Relaxed crystal structures

Ni2InGe (P21/m), relaxed in r2SCAN+rVV10:
{"group": "P2_1/m", "cell": {"a": 3.805, "b": 5.017, "c": 6.321, "beta": 96.92}, "sites": [["Ni", "4f", 0.2009, -0.0003, 0.2001], ["In", "2e", 0.7435, 0.25, 0.4236], ["Ge", "2e", 0.3168, 0.25, 0.8975]]}

Ni2GaGe (P21), relaxed in r2SCAN+rVV10:
{"group": "P2_1", "cell": {"a": 4.597, "b": 4.614, "c": 4.621, "beta": 91.45}, "sites": [["Ni", "2a", 0.1039, 0, 0.1484], ["Ni", "2a", 0.3883, 0.7829, 0.6368], ["Ga", "2a", 0.4099, 0.296, 0.8489], ["Ge", "2a", 0.0972, 0.4835, 0.3375]]}

Ni2GaGe (P21/m), relaxed in r2SCAN+rVV10:
{"group": "P2_1/m", "cell": {"a": 5.453, "b": 3.207, "c": 5.964, "beta": 89.8}, "sites": [["Ni", "2e", 0.0053, 0.25, 0.1966], ["Ni", "2e", 0.5072, 0.25, 0.317], ["Ge", "2e", 0.1921, 0.25, 0.5763], ["Ga", "2e", 0.6863, 0.25, 0.9298]]}

MgPt2Ge (P63/mmc), relaxed in r2SCAN+rVV10:
{"group": "P6_3/mmc", "cell": {"a": 4.177, "c": 8.708}, "sites": [["Mg", "2c", "1/3", "2/3", 0.25], ["Pt", "4f", "1/3", "2/3", 0.5912], ["Ge", "2a", 0, 0, 0]]}

Ni2ZnGe (Fm-3m), relaxed in r2SCAN+rVV10:
{"group": "Fm-3m", "cell": {"a": 5.716}, "sites": [["Ni", "8c", 0.25, 0.25, 0.25], ["Zn", "4a", 0, 0, 0], ["Ge", "4b", 0.5, 0.5, 0.5]]}

Ru2BeGe (Fm-3m), relaxed in r2SCAN+rVV10:
{"group": "Fm-3m", "cell": {"a": 5.779}, "sites": [["Ru", "8c", 0.25, 0.25, 0.25], ["Be", "4a", 0, 0, 0], ["Ge", "4b", 0.5, 0.5, 0.5]]}

Ru2BeGe (P4/mmm), relaxed in r2SCAN+rVV10:
{"group": "P4/mmm", "cell": {"a": 2.911, "c": 5.684}, "sites": [["Ru", "2h", 0.5, 0.5, 0.2401], ["Be", "1a", 0, 0, 0], ["Ge", "1b", 0, 0, 0.5]]}

Rh2BeGe (Fm-3m), relaxed in r2SCAN+rVV10:
{"group": "Fm-3m", "cell": {"a": 5.788}, "sites": [["Rh", "8c", 0.25, 0.25, 0.25], ["Be", "4a", 0, 0, 0], ["Ge", "4b", 0.5, 0.5, 0.5]]}
